Relaxed structures: P63/mmc Mg(0001) on R-3m PdCoO2(01-12)

4 cells of Mg(0001) on 2 of PdCoO2(01-12), with [1-100] along [2-1-10]; the film is strained by +3.5% and −2.4% in the plane and −0.2% along its normal. The learned potential PET-MAD placed the film on the substrate, for up to three pairs of terminations. DFT then relaxed up to 6 Å on each side of the interface, with the rest of the substrate held and the rest of the film rigid, and the same atoms of each slab alone.

The interface (Co10Mg20O20Pd10), relaxed in r2SCAN+rVV10:
60
Lattice="5.634 0 0 0 6.133 0 0 0 35.84" pbc="T T F"
O 1.409 2.368 6.761
O 4.226 2.368 6.761
Pd 1.411 0.484 7.332
Pd 4.228 0.484 7.332
Co 0.001 3.41 7.304
Co 2.818 3.41 7.304
O 1.41 4.635 7.747
O 4.227 4.635 7.747
O 0.001 3.045 9.106
O 2.818 3.045 9.106
Pd 0.001 1.116 9.638
Pd 2.818 1.116 9.638
Co 1.408 4.186 9.61
Co 4.225 4.186 9.61
O 0.001 5.323 10.147
O 2.818 5.323 10.147
O 1.41 3.7 11.443
O 4.227 3.7 11.443
Pd 1.409 1.773 11.971
Pd 4.226 1.773 11.971
Co 0 4.839 11.971
Co 2.817 4.839 11.971
O 1.409 5.984 12.499
O 4.225 5.984 12.5
O 2.816 4.353 13.794
O 5.633 4.354 13.794
Pd 2.817 2.406 14.276
Pd 5.633 2.408 14.278
Co 1.407 5.506 14.333
Co 4.225 5.505 14.334
O 2.816 0.512 14.847
O 5.633 0.514 14.841
O 1.409 4.971 16.163
O 4.223 4.971 16.164
Pd 1.419 2.994 16.646
Pd 4.213 2.995 16.648
Co 0 6.025 16.814
Co 2.815 6.027 16.802
O 1.398 1.059 17.461
O 4.233 1.058 17.465
Mg 2.814 1.604 18.742
Mg 5.633 1.904 18.65
Mg 1.417 4.749 18.671
Mg 4.224 4.763 18.668
Mg 0.004 0.905 21.427
Mg 2.815 2.661 21.406
Mg 0.001 4.002 21.356
Mg 2.826 5.701 21.354
Mg 1.809 1.012 23.966
Mg 4.626 2.545 23.966
Mg 1.809 4.078 23.966
Mg 4.626 5.612 23.966
Mg 5.633 1.007 26.553
Mg 2.816 2.541 26.553
Mg 5.633 4.074 26.553
Mg 2.816 5.607 26.553
Mg 1.81 1.013 29.16
Mg 4.627 2.546 29.16
Mg 1.81 4.08 29.16
Mg 4.627 5.613 29.16

The strained slab of P63/mmc Mg(0001) alone (Mg20), relaxed in r2SCAN+rVV10:
20
Lattice="5.634 0 0 0 6.133 0 0 0 24" pbc="T T F"
Mg 1.782 1.019 6.811
Mg 4.608 2.553 6.809
Mg 1.786 4.09 6.813
Mg 4.598 5.62 6.814
Mg 5.62 1.015 9.418
Mg 2.803 2.549 9.413
Mg 5.617 4.081 9.416
Mg 2.801 5.617 9.419
Mg 1.783 1.019 11.998
Mg 4.6 2.552 11.998
Mg 1.783 4.086 11.998
Mg 4.6 5.619 11.998
Mg 5.606 1.015 14.584
Mg 2.789 2.548 14.584
Mg 5.606 4.081 14.584
Mg 2.789 5.614 14.584
Mg 1.784 1.02 17.191
Mg 4.601 2.554 17.191
Mg 1.784 4.087 17.191
Mg 4.601 5.62 17.191
